Relaxed structures: Im-3 IrAs3(110) on Fm-3m BaF2(110)

1 cell of IrAs3(110) on 2 of BaF2(110), with [1-11] along [1-1-2]; the film is strained by +2.5% and +2.5% in the plane and −1.4% along its normal. The learned potential PET-MAD placed the film on the substrate, for up to three pairs of terminations. DFT then relaxed up to 6 Å on each side of the interface, with the rest of the substrate held and the rest of the film rigid, and the same atoms of each slab alone.

The strained slab of Im-3 IrAs3(110) alone (48 As and 16 Ir atoms), relaxed in r2SCAN+rVV10:
64
Lattice="4.3524 6.1552 0 -4.3524 6.1552 0 0 0 36" pbc="T T F"
Ir -2.125 8.94 6.446
As -1.273 6.821 6.939
As 1.268 7.251 7.069
As 0.061 2.946 7.301
As 1.234 9.717 8.258
As -1.249 9.96 8.302
As 0.001 1.055 9.002
As 0.016 4.715 9.149
Ir -2.178 5.893 9.072
Ir 2.158 5.993 9.082
As -1.311 7.985 10.03
As 1.213 8.006 10.082
As -0.011 2.898 10.878
As -3.054 5.002 11.211
As 3.032 5.005 11.216
Ir -2.189 8.982 12.085
Ir 2.164 8.983 12.086
As -3.054 6.815 12.934
As 3.018 6.811 12.929
As -0.015 8.931 13.277
As 1.239 3.784 14.146
As -1.267 3.766 14.153
Ir -2.186 5.905 15.043
Ir 2.167 5.904 15.045
As -0.007 7.136 15.008
As -0.012 10.83 15.08
As -1.26 1.868 15.946
As 1.25 1.883 15.939
As -0.009 9.037 16.812
As -1.321 4.992 17.154
As 1.31 4.998 17.16
Ir -2.188 8.983 18.004
Ir 2.163 8.982 18.003
As -1.335 6.811 18.847
As 1.299 6.815 18.853
As -0.015 2.776 19.196
As -1.267 9.921 20.072
As 1.239 9.939 20.064
As -0.007 0.98 20.926
As -0.012 4.675 20.998
Ir -2.185 5.904 20.964
Ir 2.167 5.905 20.961
As -1.261 8.024 21.864
As 1.25 8.039 21.857
As -0.009 2.882 22.731
As -3.042 4.998 23.078
As 3.031 4.992 23.072
Ir -2.189 8.982 23.922
Ir 2.164 8.983 23.923
As -3.054 6.817 24.787
As 3.028 6.798 24.773
As -0.013 8.912 25.131
As -1.281 3.843 25.946
As 1.225 3.823 25.917
As 0.022 7.104 26.846
Ir 2.154 5.84 26.902
Ir -2.168 5.93 26.91
As 0.005 10.774 26.967
As -1.224 1.864 27.632
As 1.249 2.085 27.725
As 0.049 8.913 28.683
As 1.218 4.595 28.953
As -1.207 4.989 29.001
Ir 2.246 9.04 29.498

The interface (48 As, 18 Ba, 36 F and 16 Ir atoms), relaxed in r2SCAN+rVV10:
118
Lattice="4.3524 6.1552 0 -4.3524 6.1552 0 0 0 56" pbc="T T F"
F -2.175 4.73 6.71
F 2.177 4.73 6.71
F -2.176 7.579 6.721
F 2.176 7.579 6.721
Ba -0.001 6.155 6.798
Ba 4.351 6.155 6.798
Ba 2.174 3.079 8.776
Ba 2.174 9.234 8.776
F 0 1.529 8.855
F -0.001 4.629 8.854
F 0 7.684 8.855
F -0.001 10.784 8.854
F -2.175 4.61 11.017
F 2.177 4.61 11.017
Ba -0.002 6.156 11.05
Ba 4.351 6.156 11.05
F -2.177 7.7 11.017
F 2.175 7.7 11.017
F 0 1.539 13.216
Ba -2.176 3.078 13.216
Ba 2.176 3.078 13.216
F 0 4.616 13.216
F 0 7.694 13.216
F 0 10.772 13.216
Ba 0 0 15.392
F -2.176 4.616 15.392
F 2.176 4.616 15.392
Ba 0 6.155 15.392
F -2.176 7.694 15.392
F 2.176 7.694 15.392
F 0 1.539 17.568
Ba -2.176 3.078 17.568
Ba 2.176 3.078 17.568
F 0 4.616 17.568
F 0 7.694 17.568
F 0 10.772 17.568
F -2.173 4.617 19.746
F 2.181 4.606 19.748
Ba 0.005 6.157 19.735
F -2.183 7.696 19.745
Ba -4.347 6.15 19.764
F 2.194 7.695 19.756
Ba -2.157 3.088 21.948
F 0.069 4.628 21.91
F -0.049 7.721 21.887
Ba -2.174 9.233 21.925
F 0.094 1.506 21.999
F -0.076 10.777 21.952
F -2.189 4.992 23.655
F 2.182 7.452 23.784
Ba -0.009 6.22 24.014
Ba 4.347 6.148 24.122
F 2.128 4.539 24.177
F -1.957 7.979 24.496
Ir 1.865 3.356 26.034
As -0.33 2.531 26.446
As -1.362 5.07 27.102
As 0.961 5.167 27.24
As -0.208 0.67 27.845
As 1.044 8.582 27.9
As -1.565 8.563 28.012
Ir -2.385 6.411 28.928
Ir 1.947 6.441 28.964
As 1.08 10.351 29.711
As 2.83 4.247 29.755
As -0.221 6.409 30.134
As -3.323 7.378 30.985
As 2.876 7.39 31.01
As -0.217 4.584 31.838
Ir 1.957 3.353 31.875
As -0.222 8.279 31.91
Ir 1.957 9.508 31.873
As -3.313 5.487 32.769
As 2.882 5.472 32.776
As -0.219 6.485 33.642
As -1.531 2.44 33.984
As 1.1 2.446 33.99
Ir -2.398 6.431 34.835
Ir 1.953 6.431 34.834
As -1.544 4.259 35.677
As 1.089 4.263 35.683
As 4.128 6.379 36.026
As -1.477 7.37 36.902
As 1.029 7.387 36.895
As -0.222 2.123 37.829
Ir 1.957 3.353 37.792
Ir 1.957 9.508 37.794
As -0.217 10.739 37.757
As -1.47 5.472 38.695
As 1.04 5.487 38.687
As -0.219 0.33 39.561
As -1.531 8.595 39.903
As 1.1 8.601 39.908
Ir -2.399 6.431 40.752
Ir 1.954 6.431 40.753
As 2.808 4.259 41.596
As 1.089 10.419 41.602
As -0.224 6.379 41.944
As -3.323 7.387 42.813
As 2.875 7.37 42.821
Ir 1.957 3.353 43.712
As -0.217 4.584 43.675
As -0.222 8.279 43.747
Ir 1.957 9.508 43.71
As -3.307 5.49 44.585
As 2.888 5.467 44.578
As -0.213 6.469 45.461
As -1.512 2.432 45.816
As 1.075 2.488 45.853
Ir 1.969 6.381 46.633
Ir -2.39 6.466 46.655
As -1.479 4.327 47.496
As 1.087 4.23 47.632
As 4.136 5.982 47.684
As 0.937 7.472 48.533
As -1.405 7.758 48.568
As -0.379 10.306 49.208
Ir 1.796 9.463 49.328

The strained slab of Im-3 IrAs3(110) alone (48 As and 16 Ir atoms), relaxed in r2SCAN+rVV10:
64
Lattice="4.3524 6.1552 0 -4.3524 6.1552 0 0 0 38.4" pbc="T T F"
Ir 1.953 3.471 7.628
As -0.214 2.711 7.832
As 1.161 5.546 8.273
As -1.238 5.158 8.437
As 1.116 8.626 9.32
As -0.15 0.91 9.467
As -1.437 8.555 9.458
Ir -2.356 6.379 10.304
Ir 2.018 6.507 10.349
As 2.843 4.264 11.144
As 1.101 10.357 11.122
As -0.171 6.375 11.506
As -3.285 7.368 12.41
As 2.905 7.379 12.448
As -0.19 4.573 13.244
Ir 1.984 3.342 13.281
As -0.195 8.268 13.316
Ir 1.984 9.498 13.278
As -3.286 5.476 14.174
As 2.909 5.461 14.182
As -0.192 6.475 15.048
As -1.504 2.429 15.39
As 1.127 2.436 15.395
Ir -2.371 6.42 16.24
Ir 1.98 6.42 16.239
As -1.518 4.249 17.083
As 1.116 4.253 17.089
As 4.155 6.369 17.431
As -1.45 7.359 18.307
As 1.056 7.377 18.3
As -0.195 2.113 19.234
Ir 1.983 3.342 19.197
Ir 1.984 9.497 19.199
As -0.19 10.729 19.162
As -1.444 5.461 20.1
As 1.066 5.476 20.093
As -0.192 0.32 20.966
As -1.504 8.585 21.308
As 1.127 8.591 21.314
Ir -2.373 6.42 22.157
Ir 1.981 6.42 22.159
As 2.835 4.249 23.001
As 1.116 10.408 23.007
As -0.198 6.369 23.35
As -3.297 7.377 24.219
As 2.902 7.359 24.226
Ir 1.984 3.342 25.118
As -0.19 4.573 25.081
Ir 1.984 9.498 25.115
As -0.195 8.268 25.152
As -3.28 5.48 25.991
As 2.914 5.457 25.983
As -0.186 6.459 26.866
As -1.486 2.422 27.221
As 1.101 2.478 27.258
Ir 1.995 6.37 28.038
Ir -2.364 6.455 28.061
As -1.452 4.317 28.901
As 1.114 4.22 29.037
As 4.163 5.972 29.09
As 0.963 7.461 29.939
As -1.378 7.747 29.973
As -0.352 10.296 30.614
Ir 1.823 9.453 30.733
